Relaxed surfaces of In3Se4 (R-3m)

Miller indices refer to the conventional cell with roughly a = 8.0 Å, c = 31.1 Å. A slab's termination, or an adsorbate's site, needn't be the most stable one. Unless it was free, the lattice is the bulk crystal's, which may come from another functional.

A (0001) slab (18 In and 24 Se atoms), relaxed in r2SCAN+rVV10:
42
Lattice="7.928 0 0 0 13.7317 0 0 0 24.5768" pbc="T T F"
In 0 13.725 7.096
Se 1.975 8.032 9.05
Se 5.953 8.032 9.05
Se 1.956 1.103 9.14
Se 5.972 1.103 9.14
Se 0 4.571 9.073
Se 3.964 4.553 9.058
Se 3.964 11.441 9.088
Se 0 11.47 9.133
In 3.964 6.874 10.348
In 1.981 3.462 10.441
In 5.947 3.462 10.441
In 0 6.885 10.387
In 2.013 10.275 10.463
In 5.915 10.275 10.463
In 3.964 13.67 10.513
In 0 13.705 10.647
Se 0 2.289 12.288
Se 3.964 2.289 12.288
Se 1.991 5.743 12.256
Se 5.937 5.743 12.256
Se 0 9.154 12.288
Se 3.964 9.154 12.288
Se 1.991 12.566 12.32
Se 5.937 12.566 12.32
In 0 4.604 13.93
In 1.981 1.115 14.136
In 5.947 1.115 14.136
In 3.964 4.639 14.064
In 2.013 8.034 14.114
In 5.915 8.034 14.114
In 0 11.424 14.19
In 3.964 11.435 14.229
Se 1.956 3.474 15.437
Se 5.972 3.474 15.437
Se 0 6.839 15.444
Se 0 0.007 15.504
Se 3.964 0.024 15.519
Se 3.964 6.868 15.489
Se 1.975 10.277 15.527
Se 5.953 10.277 15.527
In 0 4.584 17.481

A (02-21) slab (36 In and 48 Se atoms), relaxed in r2SCAN+rVV10 with the first 30 atoms held:
84
Lattice="7.928 0 0 -3.964 20.6011 0 0 0 27.9867" pbc="T T F"
In 3.964 6.533 11.909
In 0 6.664 11.896
In -2.006 16.96 11.937
In 2.006 16.96 11.937
In 3.964 9.919 12.288
In 2.006 2.878 12.638
In 5.922 2.878 12.638
In 0 13.174 12.679
In 3.964 13.305 12.666
Se 1.992 7.903 13.207
Se 5.936 7.903 13.207
Se 0 18.201 13.225
Se 3.964 18.22 13.215
Se 0 4.578 13.993
Se 3.964 4.578 13.993
Se -1.982 14.879 13.993
Se 1.982 14.879 13.993
Se 1.992 1.254 14.779
Se 5.936 1.254 14.779
Se 0 11.538 14.771
Se 3.964 11.556 14.761
In 2.006 6.278 15.349
In 5.922 6.278 15.349
In 0 16.452 15.321
In 3.964 16.583 15.308
In 0 19.838 15.699
In -1.958 12.798 16.05
In 1.958 12.798 16.05
In 0 2.492 16.091
In 3.964 2.623 16.078
Se 2.134 16.627 6.966
Se 0.001 5.861 7.214
Se -0.522 13.518 7.507
Se 1.864 2.447 7.598
Se 5.986 2.495 7.61
Se 3.487 12.722 7.585
In 7.841 0.212 7.735
In 0.425 17.375 8.727
In 3.81 17.421 8.737
In 1.731 7.03 8.78
In 6.204 7.033 8.781
In 1.522 13.377 9.022
In 3.918 2.495 9.084
In -0.014 3.52 9.147
In -2.486 13.3 9.064
Se 3.968 8.253 9.32
Se -1.829 18.525 9.393
Se 0.006 8.609 9.982
Se 2.1 18.939 10.081
Se 4.287 15.383 10.513
Se 1.985 5.04 10.568
Se 5.974 5.054 10.585
Se 0.392 15.403 10.572
Se 0.001 1.755 11.222
Se -1.991 12.002 11.306
Se 1.937 12.015 11.292
Se 3.957 1.485 11.432
Se 0.003 7.565 16.594
Se 3.96 7.524 16.674
Se -2.029 17.778 16.692
Se 1.964 17.796 16.675
Se 1.976 4.171 17.425
Se 5.971 4.17 17.419
Se 4.332 14.361 17.381
Se 0.31 14.395 17.456
Se -1.867 10.835 17.924
Se 3.967 0.72 18.203
In -0.019 5.942 18.64
Se 2.119 11.257 18.59
Se -0.001 1.09 18.87
In 3.932 6.087 18.906
In 1.46 16.485 18.909
In -2.452 16.403 18.957
In -0.164 12.362 19.252
In 4.375 12.406 19.257
In 2.222 2.334 19.365
In 5.705 2.342 19.364
Se 1.822 6.654 20.337
Se 6.049 6.651 20.328
Se -0.488 17.07 20.394
In -0.056 8.936 20.477
Se 3.426 16.219 20.459
Se 3.96 3.458 20.913
Se -1.844 13.196 21.001

A (10-14) slab (27 In and 36 Se atoms), relaxed in r2SCAN+rVV10 with the first 21 atoms held:
63
Lattice="7.928 0 0 0 13.733 0 0 0 28.0273" pbc="T T F"
Se 0 10.798 12.308
Se 3.964 10.803 12.288
In 2.006 9.01 12.374
In 5.922 9.01 12.374
In 0 0 12.738
Se 0 6.867 12.738
Se 3.964 6.867 12.738
In 2.006 4.723 13.101
In 5.922 4.723 13.101
Se 0 2.935 13.167
Se 3.964 2.93 13.187
In 3.964 11.271 14.903
Se 1.972 13.074 14.854
Se 5.956 13.074 14.854
In 0 11.193 15.009
Se 1.982 9.155 15.297
Se 5.946 9.155 15.297
In 3.964 7.116 15.584
Se 1.992 5.236 15.739
Se 5.936 5.236 15.739
In 0 7.039 15.69
Se 0 6.045 7.141
Se 3.964 6.131 7.134
Se 3.964 12.506 7.146
In 3.964 9.573 7.416
Se 0 2.258 7.636
In 2.009 4.328 7.577
In 5.919 4.328 7.577
Se 0 12.035 7.566
Se 3.964 2.412 7.735
In 1.866 13.675 8.111
In 6.062 13.675 8.111
Se 2.004 8.541 9.69
Se 5.924 8.541 9.69
In 3.964 6.725 9.805
In 0 6.763 9.784
Se 1.97 4.629 10.267
Se 5.958 4.629 10.267
In 0 2.52 10.413
In 3.964 2.482 10.538
Se 1.991 0.645 10.643
Se 5.937 0.645 10.643
Se 0 1.709 17.026
Se 3.964 1.717 17.188
In 1.958 13.655 17.5
In 5.97 13.655 17.5
Se 3.964 11.371 17.73
Se 0 11.49 17.768
In 3.964 4.597 17.876
Se 3.964 7.475 18.306
Se 0 7.552 18.341
In 1.979 9.309 18.274
In 5.949 9.309 18.274
In 0 3.088 19.161
In 3.964 1.984 19.885
Se 2.175 4.076 20.017
Se 5.753 4.076 20.017
Se 2.026 0.041 20.302
Se 5.902 0.041 20.302
In 3.964 11.796 20.39
In 0 11.702 20.493
Se 2.035 9.997 20.896
Se 5.893 9.997 20.896

A (10-11) slab (36 In and 48 Se atoms), relaxed in r2SCAN+rVV10 with the first 28 atoms held:
84
Lattice="11.2135 0 0 5.6051 14.8322 0 0 0 27.7409" pbc="T T F"
Se 10.407 2.413 12.046
Se 11.815 6.14 12.046
Se 13.209 9.829 12.046
Se 14.618 13.556 12.046
Se 3.589 2.881 12.343
Se 5.003 6.584 12.327
Se 6.391 10.298 12.343
Se 7.806 14.001 12.327
In 4.4 0.481 13.142
In 5.784 4.145 13.142
In 7.202 7.897 13.142
In 8.587 11.561 13.142
Se 7.008 1.589 13.87
Se 8.409 5.297 13.87
Se 9.811 9.005 13.87
Se 11.212 12.713 13.87
In 9.616 2.697 14.599
In 11.034 6.449 14.599
In 12.419 10.113 14.599
In 13.837 13.866 14.599
Se 10.427 0.297 15.398
Se 11.815 4.01 15.414
Se 13.23 7.713 15.398
Se 14.618 11.426 15.414
Se 3.609 0.766 15.695
Se 5.003 4.455 15.695
Se 6.412 8.182 15.695
Se 7.806 11.871 15.695
Se 9.147 9.19 7.009
Se 7.328 5.55 7.106
In 11.696 14.49 7.577
In 9.542 6.861 8.07
In 8.331 3.443 8.241
In 11.118 10.261 8.239
Se 7.206 12.501 8.402
Se 8.62 0.901 8.462
Se 2.721 1.359 8.48
Se 12.953 11.989 8.531
Se 10.646 4.521 8.737
Se 3.611 5.453 8.846
Se 5.303 8.718 8.764
Se 12.162 7.961 8.91
In 6.078 6.226 9.456
In 11.206 0.118 9.821
In 3.98 3.105 9.828
In 7.092 10.338 9.799
In 8.707 14.004 9.866
Se 6.757 3.551 10.446
In 3.301 7.806 10.43
Se 8.451 7.147 10.591
Se 9.748 10.801 10.575
Se 11.188 14.614 10.612
In 8.125 1.148 11.222
In 12.438 12.297 11.188
In 9.706 4.835 11.292
In 10.96 8.513 11.325
In 5.886 1.976 16.478
In 7.131 5.834 16.486
In 8.609 9.411 16.474
In 9.952 13.151 16.682
Se 9.66 6.689 17.084
Se 11.134 10.573 17.055
Se 12.43 14.185 17.063
Se 8.452 2.872 17.276
In 2.726 3.264 17.306
In 5.673 11.264 17.845
In 13.669 11.861 17.833
In 10.084 0.656 17.918
In 12.921 7.945 18.066
In 10.886 4.363 18.183
Se 13.198 5.484 18.906
Se 0.777 2.041 18.952
Se 6.267 6.236 18.999
Se 5.013 2.341 19.06
Se 7.741 9.548 19.134
Se 14.499 9.734 19.085
Se 15.268 13.407 19.337
In 7.134 3.86 19.433
Se 9.57 13.168 19.39
In 10.073 10.647 19.521
In 8.829 7.126 19.623
In 11.99 14.709 20.041
Se 11.176 8.41 20.266
Se 9.405 4.676 20.541

A (10-11) slab (18 In and 24 Se atoms), relaxed in r2SCAN+rVV10 with the first 17 atoms held:
42
Lattice="7.928 0 0 -3.964 10.4895 0 0 0 27.4599" pbc="T T F"
In 2.006 3.946 11.317
In 5.922 3.946 11.317
Se 0 5.994 12.046
Se 3.964 5.994 12.046
In -2.006 8.042 12.775
In 2.006 8.042 12.775
Se 0 9.635 13.589
Se 3.964 9.649 13.574
Se 1.992 3.106 13.87
Se 5.936 3.106 13.87
In 0 4.704 14.708
In 3.964 4.823 14.653
In 3.964 1.498 15.396
Se -1.982 6.743 15.396
Se 1.982 6.743 15.396
In 0 8.663 16.14
In 3.964 8.782 16.085
Se 1.862 1.914 6.875
Se 6.066 1.914 6.875
In 3.964 10.24 7.6
In 3.964 2.706 8.143
In 0 3.275 8.167
Se -1.969 5.254 8.754
Se 1.969 5.254 8.754
In 0 7.07 9.604
In 3.964 7.153 9.553
Se -1.957 8.86 10.152
Se 1.957 8.86 10.152
Se 0 2.301 10.631
Se 3.964 2.242 10.698
Se -2 10.406 16.904
Se 2 10.406 16.904
Se 3.964 3.824 17.247
Se 0 3.966 17.419
In -1.999 5.651 17.867
In 1.999 5.651 17.867
Se 3.964 7.25 18.654
Se 0 7.575 18.695
In -1.887 9.942 19.485
In 1.887 9.942 19.485
Se 3.964 0.609 20.693
Se 3.964 10.225 20.909

A (21-34) slab (45 In and 60 Se atoms), relaxed in r2SCAN+rVV10 with the first 36 atoms held:
105
Lattice="11.2135 0 0 5.6051 20.2127 0 0 0 26.6443" pbc="T T F"
In 5.913 6.134 11.212
In 8.587 16.258 11.234
Se 5.003 8.706 11.286
Se 7.806 18.829 11.273
Se 10.407 1.77 12.084
In 9.616 4.339 12.099
Se 13.23 11.879 12.087
In 12.419 14.408 12.128
In 2.803 6.997 12.303
Se 8.409 6.997 12.303
Se 11.212 17.103 12.303
Se 3.589 2.114 12.519
In 7.202 9.654 12.507
Se 6.412 12.223 12.522
In 10.005 19.798 12.477
Se 11.815 5.287 13.319
Se 14.618 15.377 13.332
In 10.906 7.859 13.394
In 13.837 17.949 13.372
Se 7.008 0.389 13.532
Se 9.811 10.495 13.532
In 5.784 3.042 13.692
Se 5.003 5.613 13.732
In 8.715 13.131 13.67
Se 7.806 15.703 13.745
Se 13.209 8.767 14.542
Se 16.033 18.876 14.545
In 9.616 1.193 14.587
In 12.419 11.336 14.557
Se 8.409 3.887 14.761
In 5.605 13.994 14.761
Se 11.212 13.994 14.761
In 7.202 6.582 14.936
Se 6.391 9.111 14.977
In 10.005 16.651 14.965
Se 9.214 19.22 14.98
Se 12.768 18.613 6.641
Se 6.314 3.481 6.85
Se 3.845 7.881 6.947
Se 6.958 18.073 6.985
In 14.192 12.692 7.239
Se 8.75 13.52 7.251
In 6.875 0.791 7.526
In 4.918 5.657 7.602
In 7.769 15.822 7.796
Se 2.614 1.408 8.087
Se 5.462 11.565 8.217
Se 11.898 11.289 8.383
Se 9.18 1.599 8.453
In 10.931 13.654 8.621
In 8.157 4.062 8.662
Se 7.133 6.813 8.672
In 5.352 9.048 8.673
In 8.647 19.173 8.728
Se 10.053 16.963 8.904
In 12.723 17.477 8.951
Se 13.162 14.899 9.325
In 5.534 19.727 9.257
Se 10.435 5.039 9.516
Se 5.723 0.406 9.898
Se 3.728 5.053 9.882
In 9.542 7.519 9.894
In 7.23 12.643 9.889
In 3.96 2.452 9.988
Se 6.441 15.227 9.981
Se 8.54 10.126 10.06
Se 14.446 18.439 10.719
Se 11.894 8.336 10.857
In 11.055 10.87 10.896
In 8.183 0.851 10.976
Se 9.864 13.671 11.113
Se 7.152 3.652 11.16
Se 3.425 12.165 15.8
Se 9.697 7.344 15.857
Se 11.641 2.15 16.018
In 10.995 4.814 15.973
In 13.684 14.716 16.005
Se 4.93 2.49 16.16
Se 12.778 17.78 16.245
In 11.273 20.165 16.335
In 8.442 9.998 16.432
Se 7.898 12.614 16.359
In 15.437 17.9 16.843
Se 11.169 10.634 16.898
In 12.841 8.311 17.101
In 7.188 3.545 17.171
Se 1.949 5.749 17.177
In 10.15 13.678 17.232
Se 4.701 15.435 17.222
Se 6.172 5.935 17.425
Se 9.324 16.147 17.457
Se 7.917 1.249 18.076
In 13.389 11.609 18.071
In 10.44 1.612 18.317
In 8.436 6.92 18.276
In 2.233 0.268 18.394
Se 9.665 4.66 18.531
Se 12.41 13.971 18.562
Se 5.497 19.226 18.69
Se 10.24 19.833 18.789
Se 8.241 9.32 18.948
Se 2.995 9.404 18.982
In 11.524 17.195 18.951
Se 1.266 2.243 19.795
In 12.283 5.223 19.877

A (12-35) slab (45 In and 60 Se atoms), relaxed in r2SCAN+rVV10 with the first 50 atoms held:
105
Lattice="11.2135 0 0 2.8026 20.7875 0 0 0 29.2116" pbc="T T F"
In 2.982 3.368 11.724
In 4.4 13.796 11.696
Se 2.201 9.518 11.963
Se 3.609 19.927 11.951
Se 9.013 9.36 12.465
Se 10.427 19.759 12.48
In 8.103 15.537 12.684
Se 4.205 0.945 12.815
In 6.814 5.147 12.753
Se 5.607 11.339 12.815
In 3.11 7.14 12.946
In 4.4 17.53 12.877
Se 0.786 2.918 13.15
Se 2.201 13.318 13.165
Se 7.604 2.75 13.679
Se 9.013 13.159 13.666
In 6.814 8.881 13.934
In 8.232 19.309 13.906
Se 4.205 4.724 14.01
Se 5.607 15.118 14.01
In 11.214 15.118 14.01
In 1.597 0.568 14.086
In 2.982 10.928 14.115
Se 12.02 6.698 14.341
Se 13.414 17.077 14.354
Se 7.625 6.531 14.87
Se 9.013 16.919 14.855
In 5.301 2.309 15.075
In 6.814 12.706 15.144
Se 4.205 8.504 15.205
Se 5.607 18.898 15.205
In 1.597 4.302 15.267
In 3.11 14.699 15.336
Se 12 10.477 15.54
Se 10.612 0.089 15.555
Se 7.604 10.309 16.069
Se 9.013 20.718 16.057
In 5.429 6.08 16.296
In 6.814 16.44 16.325
Se 2.804 1.89 16.401
In 8.411 1.89 16.401
Se 4.205 12.283 16.401
In 1.597 8.127 16.477
In 2.982 18.487 16.505
Se 10.612 3.849 16.744
Se 12.02 14.257 16.732
Se 6.21 3.69 17.246
Se 7.625 14.09 17.261
In 5.301 9.868 17.465
In 6.814 20.265 17.534
Se 4.506 4.451 7.02
Se 5.857 14.78 6.994
Se 5.04 18.785 8.314
In 4.43 2.432 8.549
In 6.182 12.79 8.544
Se 5.437 8.334 8.578
In 5.454 16.325 9.027
In 4.547 5.899 9.138
Se 5.625 0.2 9.209
Se 7.999 10.973 9.195
Se 3.821 12.182 9.484
In 13.522 18.688 9.547
Se 2.116 1.876 9.619
In 7.614 8.24 10.313
In 9.66 18.135 10.355
In 5.881 20.25 10.353
In 4.402 9.877 10.6
Se 6.847 14.423 10.58
Se 5.587 3.777 10.672
Se 2.378 5.791 10.67
Se 8.567 5.825 10.691
Se 3.418 16.109 10.723
In 10.946 7.247 11.509
Se 10.476 15.751 11.469
In 6.564 1.195 11.583
In 8.056 11.738 11.686
Se 6.952 18.008 11.723
Se 5.557 7.596 11.965
Se 2.859 5.588 17.222
Se 4.306 16.011 17.277
In 1.743 11.914 17.498
In 0.404 1.505 17.553
Se 10.989 7.452 18.425
Se 12.399 17.944 18.382
Se 4.337 19.794 18.55
Se 6.22 7.486 18.556
Se 2.906 9.264 18.583
Se 7.572 17.852 18.562
In 4.001 3.41 18.674
In 5.423 13.821 18.689
In 8.797 9.235 18.813
In 0.786 5.067 18.894
In 2.133 15.6 18.864
Se 4.645 1.098 19.734
Se 5.984 11.45 19.693
Se 0.541 2.378 20.008
Se 1.894 12.701 19.962
In 5.472 17.75 20.137
In 4.103 7.371 20.175
In 2.292 0.475 20.684
Se 3.101 5.013 20.674
In 3.621 10.852 20.679
Se 4.447 15.388 20.669
Se 5.255 19.254 22.224
Se 3.937 8.876 22.251

A (12-32) slab (45 In and 60 Se atoms), relaxed in r2SCAN+rVV10 with the first 42 atoms held:
105
Lattice="13.733 0 0 -0.0027 15.8572 0 0 0 28.6464" pbc="T T F"
In 11.693 7.712 11.841
In 4.721 15.708 11.882
Se 13.074 1.556 12.288
Se 6.218 9.495 12.301
Se 9.155 1.982 12.408
Se 2.287 9.911 12.408
In 9.154 9.911 12.408
Se 5.236 2.408 12.529
Se 12.089 10.326 12.516
In 13.587 4.114 12.934
In 6.614 12.11 12.976
In 9.3 4.818 13.116
In 2.459 12.77 13.146
Se 3.918 6.506 13.587
Se 10.8 14.431 13.575
Se -0.001 6.938 13.688
Se 6.864 14.866 13.688
Se 9.812 7.369 13.788
Se 2.928 15.302 13.8
In 11.271 1.105 14.229
In 4.43 9.058 14.259
In 7.116 1.765 14.399
In 0.144 9.761 14.441
Se 8.495 11.467 14.846
Se 1.642 3.549 14.86
In 4.577 3.964 14.967
Se 11.443 3.964 14.967
Se 4.575 11.893 14.967
Se 7.512 4.38 15.074
Se 0.656 12.319 15.088
In 2.037 6.164 15.535
In 9.007 14.025 15.493
In 11.616 6.823 15.705
In 4.721 14.728 15.675
Se 13.074 0.56 16.146
Se 6.223 8.484 16.134
Se 9.155 0.991 16.246
Se 2.287 8.92 16.246
Se 5.236 1.423 16.347
Se 12.084 9.355 16.359
In 13.587 3.111 16.818
In 6.692 11.016 16.788
Se 1.312 6.151 6.808
Se 8.064 14.121 6.808
In 1.747 8.259 8.128
In 8.822 0.219 8.241
Se 12.78 2.906 8.241
Se 4.742 11.758 8.207
Se 1.166 10.771 8.257
Se 8.866 2.809 8.593
In 0.369 4.993 8.914
In 6.859 13.231 8.895
In 9.371 5.979 9.424
In 2.932 13.384 9.416
Se 3.389 0.071 9.515
In 0.399 0.385 9.509
Se 3.909 7.744 9.579
Se 10.886 15.482 9.756
Se -0.002 7.57 10.08
Se 9.836 8.592 10.131
Se 6.888 15.663 10.141
In 11.245 2.284 10.287
In 4.382 10.172 10.468
In 7.244 2.882 10.733
In 0.29 10.661 10.696
Se 8.419 12.359 10.933
Se 1.815 4.379 11.027
Se 0.8 13.273 11.018
Se 11.382 4.906 11.292
Se 7.396 5.426 11.298
Se 4.542 12.855 11.49
In 2.203 6.948 11.574
In 9.053 14.94 11.654
In 9.341 3.859 17.006
In 2.269 11.919 17.116
Se 6.882 13.897 17.088
Se 3.899 5.387 17.417
Se 0.028 6.011 17.393
Se 10.624 13.382 17.587
Se 9.718 6.445 17.679
In 4.263 7.945 17.843
Se 2.892 14.504 17.776
In 11.241 0.041 17.957
In 7.046 0.759 18.179
In 0.001 8.661 18.294
Se 4.513 11.257 18.44
Se 1.79 2.399 18.472
Se 11.54 3.197 18.618
In 0.58 0.061 19.005
Se 7.557 3.199 19.016
Se 0.637 11.131 19.082
Se 8.025 10.909 19.181
In 8.495 13.471 19.231
In 1.895 5.008 19.571
In 11.315 5.689 19.693
In 4.447 13.606 19.759
In 9.314 8.455 20.128
Se 3.239 8.03 20.216
Se 10.095 0.047 20.295
Se 12.384 7.933 20.418
In 2.839 10.554 20.447
Se 6.549 15.056 20.392
In 9.651 2.618 20.479
Se 10.222 4.683 21.826
Se 3.374 12.607 21.859

A (21-34) slab (45 In and 60 Se atoms), relaxed in r2SCAN+rVV10 with the first 36 atoms held:
105
Lattice="11.2135 0 0 5.6051 20.2127 0 0 0 26.8512" pbc="T T F"
In 9.616 1.193 11.912
Se 13.209 8.767 11.868
In 12.419 11.336 11.883
Se 16.033 18.876 11.871
Se 8.409 3.887 12.087
In 5.605 13.994 12.087
Se 11.212 13.994 12.087
In 7.202 6.582 12.261
Se 6.391 9.111 12.303
In 10.005 16.651 12.291
Se 9.214 19.22 12.306
Se 0.602 2.161 13.116
Se 14.618 12.284 13.103
In 11.034 4.733 13.156
In 13.708 14.856 13.178
Se 9.811 7.386 13.316
Se 12.613 17.492 13.316
Se 5.003 2.487 13.529
In 8.587 10.039 13.476
Se 7.806 12.61 13.516
In 11.518 20.128 13.454
Se 2.016 5.66 14.329
Se 4.798 15.764 14.326
In 15.221 18.333 14.341
In 12.419 8.189 14.371
In 2.803 0.778 14.545
Se 8.409 0.778 14.545
Se 11.212 10.884 14.545
In 7.202 3.435 14.749
In 10.005 13.579 14.72
Se 6.412 6.004 14.764
Se 9.194 16.108 14.761
In 10.906 1.64 15.636
Se 3.404 9.158 15.575
In 13.837 11.729 15.615
Se 6.207 19.281 15.562
Se 8.374 18.293 7.721
Se 7.628 4.417 7.785
Se 5.331 1.042 7.977
In 11.157 10.612 8.025
Se 5.222 8.714 8.077
Se 14.454 18.425 8.062
Se 12.378 7.999 8.306
Se 10.1 13.773 8.277
In 7.796 0.528 8.48
In 6.497 6.484 8.722
In 9.095 16.092 8.73
Se 10.047 1.769 9.14
In 5.888 19.251 9.114
Se 8.65 7.935 9.17
Se 13.388 11.782 9.413
Se 6.634 12.317 9.524
In 9.408 4.268 9.612
In 12.347 14.133 9.619
In 9.997 19.407 9.571
In 3.323 7.86 9.692
In 6.951 9.83 9.856
Se 11.33 17.125 9.885
Se 14.532 15.342 10.55
Se 11.631 5.235 10.561
In 10.966 7.833 10.603
In 13.879 17.925 10.631
In 5.811 2.966 10.715
Se 4.872 5.891 10.722
In 8.748 13.061 10.867
Se 9.996 10.592 11.005
Se 7.845 15.686 10.994
Se 7.173 0.232 11.083
Se 9.668 4.15 15.731
Se 12.467 14.222 15.654
In 11.314 17.114 15.928
In 8.491 7.019 16.02
Se 10.706 19.704 16.018
Se 7.793 9.615 16.112
Se 10.977 7.586 16.788
In 12.639 5.356 16.864
Se 4.667 12.825 16.945
In 15.447 15.377 16.946
Se 13.779 17.539 16.856
Se 1.784 2.737 16.976
Se 9.242 12.966 17.274
Se 6.377 2.953 17.407
In 10.14 10.454 17.368
In 6.936 0.407 17.737
Se 9.647 0.736 17.94
In 2.921 8.779 18.083
In 8.629 3.913 18.247
Se 12.624 10.996 18.205
In 11.249 14.294 18.189
In 5.854 18.852 18.174
Se 10.11 16.663 18.277
Se 7.741 6.448 18.516
In 7.054 9.06 18.709
Se 5.759 16.394 18.727
Se 2.75 6.334 18.794
In 11.699 1.988 19.209
In 12.455 17.332 19.289
In 3.782 12.367 19.635
Se 4.809 9.576 19.704
In 10.491 7.314 19.81
Se 9.139 10.021 19.775
Se 13.166 14.878 19.788
Se 7.335 20.115 19.851
Se 10.409 4.023 20.06
Se 12.359 19.706 20.123

A (02-21) slab (36 In and 48 Se atoms), relaxed in r2SCAN+rVV10 with the first 41 atoms held:
84
Lattice="7.928 0 0 -3.964 20.6011 0 0 0 29.8625" pbc="T T F"
In 3.964 3.255 11.911
In 0 3.386 11.898
In -2.006 13.56 11.87
In 2.006 13.56 11.87
Se 0 8.301 12.447
Se -1.992 18.585 12.44
Se 1.992 18.585 12.44
Se 3.964 8.282 12.458
Se 1.982 4.96 13.225
Se 5.946 4.96 13.225
Se 0 15.26 13.225
Se 3.964 15.26 13.225
Se 0 1.637 13.993
Se 3.964 1.619 14.003
Se -1.992 11.936 14.011
Se 1.992 11.936 14.011
In 0 6.664 14.54
In 3.964 6.533 14.553
In -2.006 16.96 14.581
In 2.006 16.96 14.581
In 3.964 9.919 14.931
In 2.006 2.878 15.282
In 5.922 2.878 15.282
In 0 13.174 15.323
In 3.964 13.305 15.31
Se 1.992 7.903 15.851
Se 5.936 7.903 15.851
Se 0 18.201 15.869
Se 3.964 18.22 15.859
Se 0 4.578 16.637
Se 3.964 4.578 16.637
Se -1.982 14.879 16.637
Se 1.982 14.879 16.637
Se 1.992 1.254 17.423
Se 5.936 1.254 17.423
Se 0 11.538 17.415
Se 3.964 11.556 17.405
In 2.006 6.278 17.992
In 5.922 6.278 17.992
In 0 16.452 17.964
In 3.964 16.583 17.952
Se -1.978 13.353 6.825
Se 1.978 13.353 6.825
Se 3.964 3.252 6.877
Se 0 2.516 7.199
In 0 13.367 8.37
In 3.964 13.405 8.358
In 2.019 3.567 8.493
In 5.909 3.567 8.493
In 0 0.281 9.046
Se 0 5.378 9.823
Se 3.964 5.379 9.981
Se -1.991 15.698 10.025
Se 1.991 15.698 10.025
Se 1.964 2.004 10.643
Se 5.964 2.004 10.643
Se 3.964 12.205 10.645
Se 0 12.216 10.675
In 1.958 6.849 11.28
In 5.97 6.849 11.28
In 0 17.11 11.318
In 3.964 17.143 11.269
In 0 2.692 18.534
In 3.964 2.624 18.582
In -1.957 12.989 18.591
In 1.957 12.989 18.591
Se 0 7.537 19.248
Se 3.964 7.631 19.184
Se -1.961 17.852 19.203
Se 1.961 17.852 19.203
Se 3.964 14.494 19.883
Se 1.989 4.145 19.962
Se 5.939 4.145 19.962
Se 0 14.477 20.046
In 0 19.572 20.772
In 0 5.684 21.231
In 3.964 6.234 21.396
In -2.024 16.288 21.356
In 2.024 16.288 21.356
In 0 8.916 22.118
Se 0 17.357 22.638
Se 1.854 6.662 22.83
Se 6.074 6.662 22.83
Se 3.964 16.649 22.973

A (21-31) slab (45 In and 60 Se atoms), relaxed in r2SCAN+rVV10 with the first 38 atoms held:
105
Lattice="11.2135 0 0 2.8058 19.2167 0 0 0 27.1683" pbc="T T F"
In 1.597 4.778 11.401
In 8.59 14.418 11.37
Se 4.205 3.475 11.651
Se 11.215 13.084 11.651
In 6.814 2.173 11.902
In 2.627 11.75 11.932
Se 9.013 0.664 12.233
Se 4.822 10.287 12.241
Se 2.201 0.149 12.342
Se 9.218 9.744 12.355
In 7.206 17.852 12.647
In 11.521 8.312 12.657
Se 2.804 6.951 12.944
In 8.411 6.951 12.944
Se 9.814 16.559 12.944
In 5.301 5.59 13.231
In 12.422 15.267 13.241
Se 7.604 4.158 13.533
Se 3.408 13.752 13.547
Se 0.786 3.615 13.647
Se 7.809 13.237 13.655
In 2.982 2.152 13.956
In 10.008 11.728 13.987
Se 5.607 0.818 14.237
Se 12.616 10.426 14.237
In 4.011 9.124 14.487
In 11.037 18.701 14.518
Se 6.21 7.615 14.819
Se 13.233 17.237 14.827
Se 10.612 7.1 14.927
Se 6.415 16.695 14.941
In 1.597 5.585 15.233
In 8.719 15.262 15.243
Se 4.205 4.293 15.53
In 5.608 13.901 15.53
Se 11.215 13.901 15.53
In 6.814 3.001 15.827
In 2.498 12.541 15.817
Se 11.145 5.425 6.663
Se 7.093 15.348 6.786
Se 11.486 13.137 7.31
In 5.454 12.126 7.592
Se 4.159 3.074 7.698
In 8.989 13.92 7.724
In 1.784 4.162 7.835
Se 10.64 9.524 7.818
In 7.066 1.196 7.936
Se 4.058 9.454 7.872
In 1.851 10.837 8.241
Se 5.157 18.708 8.287
Se 12.261 18.998 8.469
In 11.339 7.109 8.607
In 7.013 16.907 8.892
Se 2.611 6.287 9.313
Se 9.814 15.855 9.356
In 5.406 4.59 9.479
Se 3.243 12.86 9.489
In 12.257 14.427 9.495
Se 7.911 12.363 9.575
Se 7.677 3.352 9.655
Se 0.824 2.696 9.82
In 3.263 1.414 9.924
In 10.081 10.892 10.133
In 3.149 18.919 10.093
Se 8.414 19.138 10.344
In 4.061 8.521 10.394
In 11.056 17.98 10.598
Se 6.104 6.816 10.715
Se 1.509 9.687 10.659
Se 13.323 16.417 10.925
Se 10.546 6.308 11.021
Se 6.306 15.77 11.136
Se 9.13 1.625 16.005
Se 4.896 11.057 16.164
Se 2.14 0.998 16.271
Se 2.669 7.711 16.407
Se 9.254 10.571 16.429
Se 9.821 17.308 16.692
In 7.024 18.554 16.745
In 11.208 8.836 16.925
In 5.28 6.494 17.035
In 12.37 16.233 17.159
Se 3.324 14.616 17.412
Se 7.744 14.104 17.536
Se 7.384 5.029 17.582
In 2.98 3.002 17.709
Se 0.894 4.593 17.651
In 10.002 12.768 17.682
Se 5.776 1.381 17.817
Se 12.748 11.005 17.858
In 8.525 0.798 18.408
In 4.02 10.221 18.542
Se 6.007 17.431 18.825
In 2.147 6.619 18.876
Se 12.833 17.991 19.063
In 1.336 0.274 19.25
Se 4.608 7.758 19.343
In 8.569 16.305 19.308
In 6.362 3.457 19.447
Se 11.249 7.977 19.372
In 2.325 13.118 19.379
Se 11.187 14.181 19.53
Se 3.882 4.127 19.853
Se 8.353 2.299 20.496
Se 4.235 11.881 20.492
